Relaxed structures from a DFT study of ZnEt2 adsorbed on bare RuAl(110)

They can include metastable forms and reference structures, such as a clean host or a free molecule. Learned potentials proposed many of the starting structures, and made any amorphous part.

A slab (Al32C4H10Ru32Zn), relaxed in r2SCAN+rVV10 with the first 32 atoms held:
79
Lattice="11.9071 0 0 -5.9535 8.4196 0 0 0 30" pbc="T T F"
Al 1.488 0 5
Al 4.465 0 5
Al 7.442 0 5
Al 10.419 0 5
Ru 0 2.105 5
Ru 2.977 2.105 5
Ru 5.954 2.105 5
Ru 8.93 2.105 5
Al -1.488 4.21 5
Al 1.488 4.21 5
Al 4.465 4.21 5
Al 7.442 4.21 5
Ru -2.977 6.315 5
Ru 0 6.315 5
Ru 2.977 6.315 5
Ru 5.954 6.315 5
Ru 0 0 7.105
Ru 2.977 0 7.105
Ru 5.954 0 7.105
Ru 8.93 0 7.105
Al -1.488 2.105 7.105
Al 1.488 2.105 7.105
Al 4.465 2.105 7.105
Al 7.442 2.105 7.105
Ru -2.977 4.21 7.105
Ru 0 4.21 7.105
Ru 2.977 4.21 7.105
Ru 5.954 4.21 7.105
Al -4.465 6.315 7.105
Al -1.488 6.315 7.105
Al 1.488 6.315 7.105
Al 4.465 6.315 7.105
Al 1.5 0.008 9.227
Al 4.453 0.007 9.225
Ru -0.033 2.107 9.156
Ru 2.982 2.105 9.201
Ru 5.982 2.103 9.164
Ru 8.93 2.104 9.182
Al -1.501 4.221 9.187
Al 1.502 4.204 9.227
Al 4.454 4.202 9.226
Al 7.453 4.219 9.183
Ru -2.975 6.333 9.201
Ru 0 6.315 9.195
Ru 2.98 6.297 9.202
Ru 5.954 6.315 9.19
Al 1.501 8.408 9.183
Al 4.456 8.409 9.189
Al 1.371 2.115 11.147
Al 4.577 2.096 11.187
Al 7.462 2.098 11.277
Al 10.399 2.109 11.276
Ru -2.982 4.217 11.292
Ru -0.061 4.241 11.28
Ru 6.015 4.225 11.277
Al 1.514 6.271 11.271
Al 4.456 6.264 11.276
Al -4.453 6.356 11.264
Al -1.517 6.366 11.283
Ru 0.061 8.39 11.274
Ru 2.978 8.41 11.293
Ru 5.898 8.402 11.287
Ru 2.963 0.089 11.474
Ru 2.976 4.122 11.478
Zn 2.932 2.106 13.188
H 3.022 4.896 13.335
H -2.983 7.736 13.331
H 0.552 0.136 13.818
C 2.728 0.249 13.921
C 2.777 3.966 13.926
H 0.602 4.104 13.88
C 1.357 0.058 14.563
H 3.608 3.959 14.64
C 1.426 4.177 14.602
H 3.541 0.235 14.654
H -4.691 7.491 15.032
H 1.356 5.166 15.069
H 1.156 0.813 15.327
H 1.239 3.429 15.377

A slab (Al32C4H10Ru32Zn), relaxed in r2SCAN+rVV10 with the first 32 atoms held:
79
Lattice="11.9071 0 0 -5.9535 8.4196 0 0 0 30" pbc="T T F"
Al 1.488 0 5
Al 4.465 0 5
Al 7.442 0 5
Al 10.419 0 5
Ru 0 2.105 5
Ru 2.977 2.105 5
Ru 5.954 2.105 5
Ru 8.93 2.105 5
Al -1.488 4.21 5
Al 1.488 4.21 5
Al 4.465 4.21 5
Al 7.442 4.21 5
Ru -2.977 6.315 5
Ru 0 6.315 5
Ru 2.977 6.315 5
Ru 5.954 6.315 5
Ru 0 0 7.105
Ru 2.977 0 7.105
Ru 5.954 0 7.105
Ru 8.93 0 7.105
Al -1.488 2.105 7.105
Al 1.488 2.105 7.105
Al 4.465 2.105 7.105
Al 7.442 2.105 7.105
Ru -2.977 4.21 7.105
Ru 0 4.21 7.105
Ru 2.977 4.21 7.105
Ru 5.954 4.21 7.105
Al -4.465 6.315 7.105
Al -1.488 6.315 7.105
Al 1.488 6.315 7.105
Al 4.465 6.315 7.105
Al 1.489 0.001 9.188
Al 7.439 0.001 9.186
Al 10.42 0.006 9.184
Ru 0 2.107 9.193
Ru 2.978 2.1 9.197
Ru 5.946 2.112 9.196
Ru 8.936 2.111 9.184
Al -1.489 4.21 9.202
Al 1.484 4.212 9.177
Al 4.464 4.211 9.199
Al 7.441 4.212 9.229
Ru -2.972 6.308 9.182
Ru -0.002 6.314 9.191
Ru 2.98 6.322 9.197
Ru 5.946 6.309 9.196
Al -1.488 8.416 9.185
Al 7.45 2.041 11.226
Al -4.456 6.373 11.227
Ru 2.993 0.012 11.281
Ru 11.892 0.009 11.276
Al -1.503 2.132 11.297
Al 1.485 2.107 11.296
Al 4.479 2.132 11.288
Ru 0.017 4.21 11.28
Ru 2.966 4.214 11.29
Al -1.508 6.281 11.293
Al 1.483 6.314 11.29
Al 4.491 6.278 11.301
Ru -0.019 8.403 11.281
Ru 2.994 8.402 11.273
Ru 8.883 4.207 11.376
Ru 6.051 4.188 11.484
C 7.402 4.07 13.219
H 8.568 4.259 13.18
Zn 4.337 4.154 13.399
H 7.598 1.945 13.772
H 7.122 4.988 13.75
C 7.283 2.902 14.205
H 6.252 2.776 14.544
H 2.512 2.193 14.918
H 7.906 3.074 15.091
H 4.163 1.754 15.326
C 3.805 3.913 15.271
C 3.368 2.475 15.538
H 2.992 4.615 15.473
H 4.647 4.2 15.909
H 3.074 2.327 16.583

A slab (Al32C4H10Ru32Zn), relaxed in r2SCAN+rVV10 with the first 32 atoms held:
79
Lattice="11.9071 0 0 -5.9535 8.4196 0 0 0 30" pbc="T T F"
Al 1.488 0 5
Al 4.465 0 5
Al 7.442 0 5
Al 10.419 0 5
Ru 0 2.105 5
Ru 2.977 2.105 5
Ru 5.954 2.105 5
Ru 8.93 2.105 5
Al -1.488 4.21 5
Al 1.488 4.21 5
Al 4.465 4.21 5
Al 7.442 4.21 5
Ru -2.977 6.315 5
Ru 0 6.315 5
Ru 2.977 6.315 5
Ru 5.954 6.315 5
Ru 0 0 7.105
Ru 2.977 0 7.105
Ru 5.954 0 7.105
Ru 8.93 0 7.105
Al -1.488 2.105 7.105
Al 1.488 2.105 7.105
Al 4.465 2.105 7.105
Al 7.442 2.105 7.105
Ru -2.977 4.21 7.105
Ru 0 4.21 7.105
Ru 2.977 4.21 7.105
Ru 5.954 4.21 7.105
Al -4.465 6.315 7.105
Al -1.488 6.315 7.105
Al 1.488 6.315 7.105
Al 4.465 6.315 7.105
Al 1.489 -0.001 9.187
Al 10.419 0.004 9.184
Ru 0 2.106 9.192
Ru 2.977 2.098 9.195
Ru 5.947 2.111 9.193
Ru 8.936 2.111 9.182
Al -1.489 4.209 9.204
Al 1.484 4.21 9.176
Al 4.462 4.21 9.194
Al 7.441 4.209 9.23
Ru -2.972 6.307 9.185
Ru -0.002 6.312 9.194
Ru 2.979 6.322 9.198
Ru 5.944 6.309 9.199
Al -1.487 8.414 9.186
Al 1.485 8.418 9.188
Al 7.45 2.045 11.223
Al -4.458 6.377 11.228
Ru 2.996 0.013 11.281
Ru 11.892 0.017 11.274
Al -1.508 2.135 11.296
Al 1.49 2.107 11.294
Al 4.487 2.134 11.279
Ru 0.021 4.204 11.282
Ru 2.973 4.21 11.29
Al -1.501 6.281 11.295
Al 1.484 6.31 11.297
Al 4.478 6.289 11.305
Ru -0.016 8.409 11.285
Ru 2.99 8.407 11.275
Ru 8.881 4.209 11.378
Ru 6.046 4.23 11.476
H 8.553 4.17 13.183
C 7.385 4.337 13.216
Zn 4.334 4.074 13.399
H 7.111 3.412 13.737
H -4.368 6.46 13.791
C 7.236 5.494 14.211
H 6.197 5.6 14.537
H 3.711 1.497 14.898
H 2.213 2.415 14.914
H 7.848 5.321 15.104
C 3.986 3.632 15.277
C 3.195 2.331 15.386
H 3.449 4.464 15.74
H 4.955 3.55 15.78
H 3.031 2.04 16.429

A slab (Al32C4H10Ru32Zn), relaxed in r2SCAN+rVV10 with the first 32 atoms held:
79
Lattice="11.9071 0 0 -5.9535 8.4196 0 0 0 30" pbc="T T F"
Al 1.488 0 5
Al 4.465 0 5
Al 7.442 0 5
Al 10.419 0 5
Ru 0 2.105 5
Ru 2.977 2.105 5
Ru 5.954 2.105 5
Ru 8.93 2.105 5
Al -1.488 4.21 5
Al 1.488 4.21 5
Al 4.465 4.21 5
Al 7.442 4.21 5
Ru -2.977 6.315 5
Ru 0 6.315 5
Ru 2.977 6.315 5
Ru 5.954 6.315 5
Ru 0 0 7.105
Ru 2.977 0 7.105
Ru 5.954 0 7.105
Ru 8.93 0 7.105
Al -1.488 2.105 7.105
Al 1.488 2.105 7.105
Al 4.465 2.105 7.105
Al 7.442 2.105 7.105
Ru -2.977 4.21 7.105
Ru 0 4.21 7.105
Ru 2.977 4.21 7.105
Ru 5.954 4.21 7.105
Al -4.465 6.315 7.105
Al -1.488 6.315 7.105
Al 1.488 6.315 7.105
Al 4.465 6.315 7.105
Al 1.488 0.001 9.187
Al 7.446 0.002 9.188
Al 10.417 0.006 9.186
Ru -0.005 2.113 9.185
Ru 2.987 2.11 9.199
Ru 5.951 2.097 9.199
Ru 8.931 2.107 9.193
Al -1.488 4.211 9.204
Al 1.49 4.211 9.23
Al 4.469 4.21 9.194
Al 7.447 4.209 9.175
Ru -2.977 6.315 9.192
Ru -0.005 6.309 9.182
Ru 2.983 6.309 9.192
Ru 5.954 6.321 9.194
Al -1.488 8.415 9.184
Al 1.481 2.043 11.227
Al 1.481 6.374 11.223
Ru 5.94 0.012 11.276
Ru 8.946 0.011 11.286
Al -1.477 2.141 11.294
Al 4.455 2.131 11.308
Al 7.445 2.109 11.298
Ru 5.954 4.21 11.295
Ru 8.906 4.216 11.282
Al -1.47 6.285 11.296
Al 4.444 6.289 11.271
Al 7.438 6.315 11.294
Ru -2.962 8.404 11.274
Ru 5.933 8.408 11.282
Ru 0.048 4.212 11.377
Ru 2.885 4.188 11.475
C 1.542 4.078 13.21
H 0.377 4.261 13.185
Zn 4.609 4.399 13.398
H 1.834 4.997 13.733
H 1.343 1.958 13.782
C 1.685 2.913 14.198
H 2.727 2.776 14.496
H 5.715 6.907 14.704
H 3.965 7 14.826
H 1.099 3.099 15.105
C 4.776 5.014 15.254
C 4.854 6.538 15.27
H 5.67 4.565 15.693
H 3.913 4.654 15.822
H 4.945 6.933 16.288

A slab (Al32C4H10Ru32Zn), relaxed in r2SCAN+rVV10 with the first 32 atoms held:
79
Lattice="11.9071 0 0 -5.9535 8.4196 0 0 0 30" pbc="T T F"
Al 1.488 0 5
Al 4.465 0 5
Al 7.442 0 5
Al 10.419 0 5
Ru 0 2.105 5
Ru 2.977 2.105 5
Ru 5.954 2.105 5
Ru 8.93 2.105 5
Al -1.488 4.21 5
Al 1.488 4.21 5
Al 4.465 4.21 5
Al 7.442 4.21 5
Ru -2.977 6.315 5
Ru 0 6.315 5
Ru 2.977 6.315 5
Ru 5.954 6.315 5
Ru 0 0 7.105
Ru 2.977 0 7.105
Ru 5.954 0 7.105
Ru 8.93 0 7.105
Al -1.488 2.105 7.105
Al 1.488 2.105 7.105
Al 4.465 2.105 7.105
Al 7.442 2.105 7.105
Ru -2.977 4.21 7.105
Ru 0 4.21 7.105
Ru 2.977 4.21 7.105
Ru 5.954 4.21 7.105
Al -4.465 6.315 7.105
Al -1.488 6.315 7.105
Al 1.488 6.315 7.105
Al 4.465 6.315 7.105
Al 4.463 0.001 9.187
Al 7.442 0.005 9.185
Al 10.419 0.002 9.187
Ru 0.003 2.099 9.199
Ru 2.967 2.111 9.199
Ru 5.959 2.112 9.185
Ru 8.93 2.107 9.193
Al -1.494 4.211 9.176
Al 1.486 4.211 9.194
Al 4.464 4.21 9.23
Al 7.442 4.21 9.204
Ru -2.978 6.315 9.192
Ru 0 6.321 9.194
Ru 2.971 6.309 9.193
Ru 5.959 6.308 9.182
Al -4.464 8.416 9.185
Al 4.472 2.043 11.226
Al 4.474 6.375 11.226
Ru 0.018 0.014 11.28
Ru 8.918 0.013 11.276
Al -1.491 2.11 11.299
Al 1.502 2.137 11.303
Al 7.428 2.135 11.299
Ru -2.956 4.212 11.282
Ru -0.002 4.212 11.291
Al -1.489 6.313 11.292
Al 1.511 6.293 11.279
Al 7.424 6.281 11.293
Ru -2.995 8.404 11.282
Ru 0.015 8.408 11.277
Ru 5.905 4.207 11.377
Ru 3.071 4.194 11.477
C 4.406 4.093 13.218
H 5.578 4.238 13.183
Zn 1.361 4.37 13.399
H 4.152 5.022 13.741
H 4.521 1.966 13.79
C 4.239 2.937 14.212
H 3.2 2.852 14.543
H -0.81 5.939 14.949
H 0.646 6.921 14.905
H 4.858 3.096 15.102
C 1.02 4.801 15.281
C 0.176 6.067 15.403
H 0.527 3.947 15.754
H 1.993 4.925 15.767
H 0.019 6.352 16.449

A slab (Al32C4H10Ru32Zn), relaxed in r2SCAN+rVV10 with the first 32 atoms held:
79
Lattice="11.9071 0 0 -5.9535 8.4196 0 0 0 30" pbc="T T F"
Al 1.488 0 5
Al 4.465 0 5
Al 7.442 0 5
Al 10.419 0 5
Ru 0 2.105 5
Ru 2.977 2.105 5
Ru 5.954 2.105 5
Ru 8.93 2.105 5
Al -1.488 4.21 5
Al 1.488 4.21 5
Al 4.465 4.21 5
Al 7.442 4.21 5
Ru -2.977 6.315 5
Ru 0 6.315 5
Ru 2.977 6.315 5
Ru 5.954 6.315 5
Ru 0 0 7.105
Ru 2.977 0 7.105
Ru 5.954 0 7.105
Ru 8.93 0 7.105
Al -1.488 2.105 7.105
Al 1.488 2.105 7.105
Al 4.465 2.105 7.105
Al 7.442 2.105 7.105
Ru -2.977 4.21 7.105
Ru 0 4.21 7.105
Ru 2.977 4.21 7.105
Ru 5.954 4.21 7.105
Al -4.465 6.315 7.105
Al -1.488 6.315 7.105
Al 1.488 6.315 7.105
Al 4.465 6.315 7.105
Al 7.428 0.002 9.169
Al 10.427 0.006 9.2
Ru -0.001 2.118 9.184
Ru 2.974 2.109 9.186
Ru 5.952 2.116 9.183
Ru 8.933 2.107 9.193
Al -1.494 4.213 9.21
Al 1.507 4.22 9.22
Al 4.454 4.206 9.229
Al 7.445 4.207 9.211
Ru -2.979 6.312 9.19
Ru 0.002 6.309 9.19
Ru 2.98 6.309 9.205
Ru 5.954 6.304 9.191
Al -4.463 8.417 9.157
Al -1.486 8.415 9.184
Al 4.448 2.04 11.232
Al 4.471 6.397 11.24
Ru 0.077 0.021 11.304
Ru 8.869 0.035 11.277
Al -1.473 2.1 11.284
Al 1.515 2.131 11.254
Al 7.404 2.134 11.294
Ru 0.013 4.207 11.283
Ru 8.929 4.197 11.301
Al -1.492 6.299 11.298
Al 1.487 6.309 11.287
Al 7.419 6.26 11.286
Ru -3.02 8.387 11.266
Ru 0.005 8.408 11.278
Ru 5.903 4.176 11.364
Ru 3.014 4.255 11.516
C 4.494 4.783 13.074
H 2.506 3.667 13.178
H 5.552 4.336 13.23
Zn 10.454 0.054 13.288
H 4.548 5.794 13.496
C 3.471 3.972 13.811
H 3.838 3.006 14.157
H 2.995 4.526 14.62
H 2.38 6.865 14.855
H 7.861 0.122 15.005
C 4.058 8.228 15.186
C 2.608 7.795 15.385
H 4.756 7.493 15.6
H 10.214 0.759 15.688
H 2.373 7.632 16.444

The free adsorbate (C4H10Zn), relaxed in r2SCAN+rVV10:
15
C4H10Zn
Zn 0.706 -0.009 -0.276
C -0.603 2.563 0.168
C 0.744 1.919 -0.186
H -0.536 3.654 0.207
H -1.376 2.315 -0.563
H -0.968 2.23 1.142
H 1.503 2.215 0.546
H 1.1 2.302 -1.149
C -0.61 -2.548 0.306
C 0.633 -1.935 -0.351
H -1.532 -2.2 -0.166
H -0.61 -3.64 0.242
H -0.679 -2.29 1.365
H 1.539 -2.333 0.12
H 0.69 -2.243 -1.401

A slab (Al32C4H10Ru32Zn), relaxed in rev-vdW-DF2 with the first 32 atoms held:
79
Lattice="11.9714 0 0 -5.9857 8.465 0 0 0 30.162" pbc="T T F"
Al 1.496 0 5.027
Al 4.489 0 5.027
Al 7.482 0 5.027
Al 10.475 0 5.027
Ru 0 2.116 5.027
Ru 2.993 2.116 5.027
Ru 5.986 2.116 5.027
Ru 8.978 2.116 5.027
Al -1.496 4.233 5.027
Al 1.496 4.233 5.027
Al 4.489 4.233 5.027
Al 7.482 4.233 5.027
Ru -2.993 6.349 5.027
Ru 0 6.349 5.027
Ru 2.993 6.349 5.027
Ru 5.986 6.349 5.027
Ru 0 0 7.143
Ru 2.993 0 7.143
Ru 5.986 0 7.143
Ru 8.978 0 7.143
Al -1.496 2.116 7.143
Al 1.496 2.116 7.143
Al 4.489 2.116 7.143
Al 7.482 2.116 7.143
Ru -2.993 4.233 7.143
Ru 0 4.233 7.143
Ru 2.993 4.233 7.143
Ru 5.986 4.233 7.143
Al -4.489 6.349 7.143
Al -1.496 6.349 7.143
Al 1.496 6.349 7.143
Al 4.489 6.349 7.143
Ru -0.035 2.118 9.204
Ru 6.016 2.116 9.211
Ru 8.979 2.116 9.231
Al -1.509 4.244 9.226
Al 7.494 4.243 9.224
Ru 0 6.349 9.242
Ru 5.986 6.349 9.238
Al 1.509 8.454 9.224
Al 4.48 8.454 9.229
Al 1.51 0.008 9.274
Al 4.476 0.009 9.272
Ru 2.997 2.116 9.251
Al 1.512 4.226 9.273
Al 4.477 4.224 9.272
Ru 2.995 6.328 9.253
Ru -2.99 6.371 9.252
Al 1.372 2.126 11.222
Al 4.609 2.109 11.256
Ru -2.996 4.245 11.332
Ru 6.052 4.249 11.321
Ru -0.068 4.263 11.322
Al -4.478 6.393 11.345
Ru 0.068 8.438 11.317
Ru 5.923 8.446 11.33
Ru 2.994 8.451 11.332
Al 7.506 2.112 11.364
Al 10.453 2.119 11.363
Al 1.518 6.301 11.354
Al 4.479 6.295 11.357
Al -1.521 6.405 11.366
Ru 2.978 0.093 11.521
Ru 2.991 4.141 11.525
Zn 2.961 2.117 13.279
H 3.054 4.924 13.399
H -2.98 7.775 13.394
H 0.588 0.109 13.929
C 2.773 0.24 14.004
C 2.819 3.997 14.011
H 0.635 4.153 13.988
C 1.409 0.045 14.668
H 3.605 0.223 14.727
H 3.667 3.994 14.716
C 1.474 4.212 14.707
H 1.42 5.206 15.185
H -4.654 7.52 15.152
H 1.212 0.81 15.436
H 1.29 3.456 15.486

A slab (Al32C4H10Ru32Zn), relaxed in vdW-DF2 with the first 32 atoms held:
79
Lattice="12.2309 0 0 -6.1155 8.6486 0 0 0 30.816" pbc="T T F"
Al 1.528 0 5.136
Al 4.586 0 5.136
Al 7.644 0 5.136
Al 10.702 0 5.136
Ru 0 2.162 5.136
Ru 3.058 2.162 5.136
Ru 6.116 2.162 5.136
Ru 9.173 2.162 5.136
Al -1.529 4.324 5.136
Al 1.529 4.324 5.136
Al 4.586 4.324 5.136
Al 7.644 4.324 5.136
Ru -3.058 6.487 5.136
Ru 0 6.487 5.136
Ru 3.058 6.487 5.136
Ru 6.116 6.487 5.136
Ru 0 0 7.298
Ru 3.058 0 7.298
Ru 6.116 0 7.298
Ru 9.173 0 7.298
Al -1.528 2.162 7.298
Al 1.529 2.162 7.298
Al 4.586 2.162 7.298
Al 7.644 2.162 7.298
Ru -3.058 4.324 7.298
Ru 0 4.324 7.298
Ru 3.058 4.324 7.298
Ru 6.116 4.324 7.298
Al -4.586 6.487 7.298
Al -1.528 6.487 7.298
Al 1.529 6.487 7.298
Al 4.586 6.487 7.298
Ru -0.027 2.163 9.406
Ru 3.06 2.162 9.446
Ru 6.14 2.162 9.411
Ru 9.173 2.162 9.432
Al -1.54 4.335 9.422
Al 7.654 4.334 9.423
Ru -3.057 6.508 9.449
Ru 0 6.486 9.437
Ru 3.059 6.465 9.45
Ru 6.116 6.487 9.433
Al 1.54 8.639 9.422
Al 4.577 8.639 9.424
Al 1.544 0.008 9.469
Al 4.572 0.007 9.47
Al 1.546 4.317 9.47
Al 4.572 4.317 9.469
Al 1.413 2.171 11.485
Al 4.7 2.155 11.508
Al 7.663 2.16 11.607
Al 10.683 2.164 11.605
Ru -3.06 4.334 11.578
Ru 6.174 4.344 11.569
Ru -0.064 4.353 11.566
Al 1.552 6.436 11.6
Al 4.574 6.436 11.594
Al -4.572 6.534 11.593
Al -1.553 6.54 11.603
Ru 0.062 8.621 11.565
Ru 3.058 8.638 11.578
Ru 6.057 8.628 11.57
Ru 3.05 0.089 11.741
Ru 3.062 4.236 11.745
Zn 3.03 2.165 13.659
H 3.166 4.957 13.958
H -2.983 8.027 13.963
C 2.931 0.29 14.548
C 2.952 4.048 14.541
H 0.75 0.061 14.607
H 0.775 4.302 14.611
H 3.787 0.367 15.226
H 3.811 3.956 15.214
C 1.594 0.122 15.301
C 1.622 4.233 15.3
H 1.634 5.153 15.897
H -4.524 7.852 15.901
H 1.398 0.957 15.979
H 1.42 3.402 15.982

A slab (Al32C4H10Ru32Zn), relaxed in rev-vdW-DF2 with the first 32 atoms held:
79
Lattice="11.9714 0 0 -5.9857 8.465 0 0 0 30.162" pbc="T T F"
Al 1.496 0 5.027
Al 4.489 0 5.027
Al 7.482 0 5.027
Al 10.475 0 5.027
Ru 0 2.116 5.027
Ru 2.993 2.116 5.027
Ru 5.986 2.116 5.027
Ru 8.978 2.116 5.027
Al -1.496 4.233 5.027
Al 1.496 4.233 5.027
Al 4.489 4.233 5.027
Al 7.482 4.233 5.027
Ru -2.993 6.349 5.027
Ru 0 6.349 5.027
Ru 2.993 6.349 5.027
Ru 5.986 6.349 5.027
Ru 0 0 7.143
Ru 2.993 0 7.143
Ru 5.986 0 7.143
Ru 8.978 0 7.143
Al -1.496 2.116 7.143
Al 1.496 2.116 7.143
Al 4.489 2.116 7.143
Al 7.482 2.116 7.143
Ru -2.993 4.233 7.143
Ru 0 4.233 7.143
Ru 2.993 4.233 7.143
Ru 5.986 4.233 7.143
Al -4.489 6.349 7.143
Al -1.496 6.349 7.143
Al 1.496 6.349 7.143
Al 4.489 6.349 7.143
Al 7.472 0.003 9.214
Al 10.484 0.008 9.244
Ru -0.001 2.132 9.231
Ru 2.99 2.119 9.235
Ru 5.985 2.127 9.232
Ru 8.981 2.12 9.24
Al -1.501 4.238 9.248
Ru -2.996 6.346 9.24
Ru 0.004 6.343 9.24
Ru 5.988 6.338 9.236
Al -4.491 8.464 9.205
Al -1.494 8.46 9.229
Al 1.521 4.242 9.265
Al 4.477 4.227 9.276
Al 7.48 4.23 9.254
Ru 2.994 6.341 9.251
Ru 8.927 0.036 11.321
Al 4.473 2.043 11.308
Al 1.519 2.138 11.331
Ru 0.013 4.234 11.322
Ru 8.977 4.226 11.338
Al 4.495 6.431 11.296
Ru -3.039 8.432 11.308
Ru 0.01 8.45 11.32
Ru 0.063 0.021 11.355
Al -1.482 2.12 11.358
Al 7.449 2.142 11.379
Ru 5.936 4.194 11.411
Al -1.5 6.339 11.384
Al 1.503 6.346 11.376
Al 7.451 6.301 11.373
Ru 3.034 4.275 11.565
C 4.521 4.792 13.134
H 2.514 3.691 13.24
H 5.583 4.334 13.292
Zn 10.511 0.038 13.385
H 4.584 5.812 13.555
C 3.488 3.989 13.875
H 3.848 3.014 14.229
H 3.016 4.555 14.691
H 2.384 6.905 15.017
H 7.89 0.134 15.112
C 4.066 8.29 15.304
C 2.613 7.861 15.517
H 4.773 7.561 15.732
H 10.257 0.797 15.781
H 2.38 7.733 16.589

A slab (Al32C4H10Ru32Zn), relaxed in vdW-DF2 with the first 32 atoms held:
79
Lattice="12.2309 0 0 -6.1155 8.6486 0 0 0 30.816" pbc="T T F"
Al 1.528 0 5.136
Al 4.586 0 5.136
Al 7.644 0 5.136
Al 10.702 0 5.136
Ru 0 2.162 5.136
Ru 3.058 2.162 5.136
Ru 6.116 2.162 5.136
Ru 9.173 2.162 5.136
Al -1.529 4.324 5.136
Al 1.529 4.324 5.136
Al 4.586 4.324 5.136
Al 7.644 4.324 5.136
Ru -3.058 6.487 5.136
Ru 0 6.487 5.136
Ru 3.058 6.487 5.136
Ru 6.116 6.487 5.136
Ru 0 0 7.298
Ru 3.058 0 7.298
Ru 6.116 0 7.298
Ru 9.173 0 7.298
Al -1.528 2.162 7.298
Al 1.529 2.162 7.298
Al 4.586 2.162 7.298
Al 7.644 2.162 7.298
Ru -3.058 4.324 7.298
Ru 0 4.324 7.298
Ru 3.058 4.324 7.298
Ru 6.116 4.324 7.298
Al -4.586 6.487 7.298
Al -1.528 6.487 7.298
Al 1.529 6.487 7.298
Al 4.586 6.487 7.298
Al 7.64 0.008 9.414
Al 10.707 0.006 9.444
Ru 0.001 2.165 9.44
Ru 3.05 2.173 9.436
Ru 6.115 2.172 9.428
Ru 9.177 2.173 9.443
Al -1.521 4.329 9.438
Al 1.524 4.325 9.416
Ru -3.056 6.48 9.44
Ru 0.001 6.489 9.436
Ru 3.048 6.475 9.439
Ru 6.119 6.476 9.43
Al -4.583 8.645 9.411
Al -1.528 8.646 9.427
Al 4.575 4.321 9.491
Al 7.636 4.324 9.463
Al 4.583 2.078 11.537
Al 4.59 6.556 11.506
Ru 0.044 0.006 11.623
Ru 9.138 0.027 11.589
Al -1.505 2.178 11.606
Al 1.554 2.173 11.598
Al 7.627 2.198 11.616
Ru -3.026 4.325 11.585
Ru 0.071 4.327 11.576
Ru 6.076 4.31 11.645
Al 7.63 6.44 11.617
Al -1.511 6.481 11.628
Al 1.55 6.481 11.613
Ru -3.093 8.621 11.564
Ru 0.029 8.636 11.569
Ru 3.133 4.324 11.784
C 4.258 4.4 13.714
H 5.38 4.358 13.701
Zn 4.614 8.584 13.743
H 4.028 5.396 14.102
H 4.073 2.327 14.445
C 3.764 3.338 14.72
H 2.674 3.343 14.797
H 2.78 6.774 15.616
H 4.167 3.551 15.719
H 2.083 8.391 15.652
C 4.277 8.38 15.733
C 2.895 7.775 16.046
H 5.087 7.757 16.119
H 10.5 0.73 16.163
H 2.742 7.681 17.127
